Relaxed crystal structures

BaGeOsO6 (P312), relaxed in r2SCAN:
{"group": "P312", "cell": {"a": 5.135, "c": 5.735}, "sites": [["Ba", "1a", 0, 0, 0], ["Ge", "1d", "1/3", "2/3", 0.5], ["Os", "1f", "2/3", "1/3", 0.5], ["O", "6l", 0.0021, 0.395, 0.6878]]}

ZnOs2O6 (P42/mnm), no spin, relaxed in r2SCAN:
{"group": "P4_2/mnm", "cell": {"a": 4.549, "c": 9.297}, "sites": [["Zn", "2a", 0, 0, 0], ["Os", "4e", 0, 0, 0.3311], ["O", "4f", 0.3154, 0.3154, 0], ["O", "8j", 0.2949, 0.2949, 0.3228]]}
